In3AlSb2As2 (Amm2)

In3AlSb2As2 was built from In3AlSb4 (I-42m; itself a constructed crystal) by rearranging the Al and In atoms into a pattern of space group Amm2, then replacing 50% of the Sb by As in an ordered pattern.

r2SCAN: meta-GGA DFT (VASP), gave the structure
HSE06: hybrid DFT (PySCF), at the r2SCAN geometry
PBEsol: plane-wave DFT (VASP), relaxed for itself
PET-OMAD-S: machine-learned potential, relaxed for itself

Computing times, on virtual CPUs of a shared Intel Xeon server
Method | k-points | One run
r2SCAN (VASP) | 5×3×3 | not given
r2SCAN (GPAW) | 5×3×3 | not given
PBEsol (VASP) | 5×3×3 | not given
LAK (VASP) | 5×3×3 | not given
MS-PBEl (VASP) | 5×3×3 | not given
HSE06 (PySCF) | 3×2×2 | 26 min on 1 CPU
B3PW91 (PySCF) | 3×2×2 | 25 min on 1 CPU
PET-OMAD-S | n/a | under 1 s on 1 CPU
One run is the wall time to compute the 8-atom cell from scratch, at fixed geometry with those k-points, plus any analysis of its bands, orbitals and charges, which differs between methods.

Spin-orbit coupling is left out of the properties listed below, though the crystal holds Sb. A review of the runs doubts the band gap from B3PW91 (PySCF), as the run may have ended in a false, metastable or unconverged electronic or spin state.

The crystal is orthorhombic, Amm2 (No. 38), with a = 4.400 Å, b = 8.838 Å, c = 12.440 Å. Its sites are Al 2a (0, 0, 0.4908); In 2a (0, 0, 0.9927), 4e (1/2, 0.249, 0.2587); Sb 4d (0, 0.259, 0.1200); As 2b (1/2, 0, 0.8747), 2b (1/2, 0, 0.3845). Al has 2 As at 2.57 and 2 Sb at 2.67 Å; In has 2 As at 2.64 to 2.70 and 2 Sb at 2.79 to 2.80 Å.

At 0 K, PBEsol finds no imaginary vibration at the zone centre. Its r2SCAN energy of mixing from In3AlSb4 and In3AlAs4 in the Amm2 structure is +30 meV/atom.

Method | Band gap (eV) | Formation energy (eV/atom) | Volume per atom (Å³) | Bulk modulus (GPa)
r2SCAN | 0.19 | −0.302 | 30.23 | n/a
HSE06 | 0.34 | n/a | n/a | n/a
PBEsol | 0.00 | −0.127 | 29.97 | n/a
PET-OMAD-S | n/a | −0.141 | 29.88 | 50

The r2SCAN gap is so narrow that the bands may be crossed or inverted.